Relaxed structures: CsTiF3

One point defect at a time was put into CsTiF3: Ti vacancy; Cs vacancy. The perfect cell has 40 atoms. Its lattice was held, and the atoms relaxed.

CsTiF3 (Pm-3m), spin-polarized, relaxed in PBEsol (VASP):
{"group": "Pm-3m", "cell": {"a": 4.27}, "sites": [["Cs", "1a", 0, 0, 0], ["F", "3c", 0, 0.5, 0.5], ["Ti", "1b", 0.5, 0.5, 0.5]]}

A neutral Ti vacancy in CsTiF3 (Pm-3m), 40-atom cell, spin-polarized, relaxed in PBEsol (VASP):
{"group": "Pm-3m", "cell": {"a": 8.541}, "sites": [["Cs", "8g", 0.2427, 0.2427, 0.2427], ["F", "6e", 0, 0, 0.2754], ["F", "6f", 0.2496, 0.5, 0.5], ["F", "12h", 0, 0.249, 0.5], ["Ti", "1b", 0.5, 0.5, 0.5], ["Ti", "3c", 0, 0.5, 0.5], ["Ti", "3d", 0, 0, 0.5]]}

A neutral Cs vacancy in CsTiF3 (Pm-3m), 40-atom cell, spin-polarized, relaxed in PBEsol (VASP):
{"group": "Pm-3m", "cell": {"a": 8.541}, "sites": [["Cs", "1b", 0.5, 0.5, 0.5], ["Cs", "3c", 0, 0.5, 0.5], ["Cs", "3d", 0, 0, 0.5], ["F", "12i", 0, 0.2507, 0.2507], ["F", "12j", 0.2495, 0.2495, 0.5], ["Ti", "8g", 0.2468, 0.2468, 0.2468]]}
